Relaxed point defects in ZnTi2 (I4/mmm)

Each is one defect in a periodic cell, named by the atoms that it adds and removes. Nearby atoms may have rearranged, and its site needn't be the most stable one. Unless it was free, the lattice is the bulk crystal's, which may come from another functional.

One Ti vacancy (Ti31Zn16), relaxed in r2SCAN:
47
Lattice="7.5581 -1.5116 5.2771 3.0232 -9.0697 0 7.5581 4.5349 -5.2771" pbc="T T T"
Ti 9.106 -3.065 -3.48
Ti 12.108 -3.053 -3.543
Ti 9.058 0.036 -3.493
Ti 6.073 0.076 -3.488
Ti 9.03 3.042 -3.484
Ti 6.059 3.067 -3.529
Ti 4.491 -1.555 -1.779
Ti 13.615 -4.474 -1.727
Ti 7.585 -1.456 -1.703
Ti 10.649 -1.544 -1.707
Ti 13.653 -1.509 -1.735
Ti 10.607 1.484 -1.723
Ti 7.702 -4.598 -1.555
Zn 10.616 -4.521 -1.605
Ti 4.582 1.552 -1.636
Ti 7.502 1.644 -1.575
Zn 5.955 -6.062 -0.032
Zn 12.214 -5.997 0.01
Zn 15.112 -6.029 -0.037
Zn 2.995 -3.001 0.046
Zn 6.018 -2.99 -0.042
Zn 9.144 -2.938 0.011
Zn 6.017 -0.089 -0.02
Zn 2.98 -0.023 -0.029
Zn 9.125 -0.013 0.024
Zn 12.128 0.026 0.001
Zn 15.129 0.033 0.01
Zn 3.023 -6.068 0.053
Zn 12.145 -3.042 0.079
Zn 15.13 -3.03 0.086
Ti 7.614 -7.491 1.644
Ti 10.507 -4.633 1.634
Ti 10.532 -7.541 1.673
Ti 7.585 -4.592 1.681
Ti 4.547 -4.535 1.716
Ti 4.506 -1.493 1.73
Ti 7.552 -1.536 1.705
Ti 13.671 -7.529 1.788
Ti 13.7 -4.572 1.832
Ti 10.631 -1.453 1.768
Ti 12.056 -9.055 3.503
Ti 9.054 -9.038 3.516
Ti 12.044 -6.036 3.54
Ti 9.086 -3.067 3.491
Ti 6.062 -3.034 3.511
Ti 9.078 -6.062 3.578
Zn 7.583 -1.515 5.228

One Zn vacancy (Ti32Zn15), relaxed in r2SCAN:
47
Lattice="7.5581 -1.5116 5.2771 3.0232 -9.0697 0 7.5581 4.5349 -5.2771" pbc="T T T"
Ti 9.118 -3.085 -3.636
Ti 12.029 -3.095 -3.642
Ti 9.044 -0.002 -3.555
Ti 6.102 3.077 -3.644
Ti 9.01 3.068 -3.645
Ti 7.596 -4.538 -1.764
Ti 13.557 -4.534 -1.758
Ti 10.578 -1.557 -1.783
Ti 13.562 -1.552 -1.765
Ti 7.567 -1.528 -1.762
Ti 10.539 1.535 -1.773
Ti 7.546 1.553 -1.75
Ti 4.566 -4.554 -1.731
Ti 10.588 -4.553 -1.716
Ti 4.534 -1.524 -1.722
Ti 4.556 1.562 -1.742
Zn 9.086 -0.011 -0.061
Zn 12.11 -6.055 0.045
Zn 15.008 -6.066 -0.009
Zn 6.092 -6.037 0.045
Zn 3.044 -5.948 0.036
Zn 3.053 -3.058 0.02
Zn 6.069 -3.033 -0.027
Zn 9.07 -3.023 0
Zn 12.07 -3.013 0.027
Zn 15.086 -2.989 -0.02
Zn 15.095 -0.098 -0.036
Zn 3.132 0.02 0.009
Zn 6.029 0.009 -0.045
Zn 12.047 -0.009 -0.045
Zn 9.053 -6.035 0.061
Ti 13.583 -7.608 1.742
Ti 13.606 -4.523 1.722
Ti 7.551 -1.493 1.716
Ti 13.573 -1.492 1.731
Ti 7.601 -7.581 1.773
Ti 10.594 -7.6 1.75
Ti 4.577 -4.495 1.765
Ti 7.562 -4.489 1.783
Ti 10.572 -4.519 1.762
Ti 4.582 -1.512 1.758
Ti 10.543 -1.509 1.764
Ti 9.129 -9.114 3.645
Ti 12.038 -9.124 3.644
Ti 9.095 -6.044 3.555
Ti 6.111 -2.952 3.642
Ti 9.021 -2.962 3.636
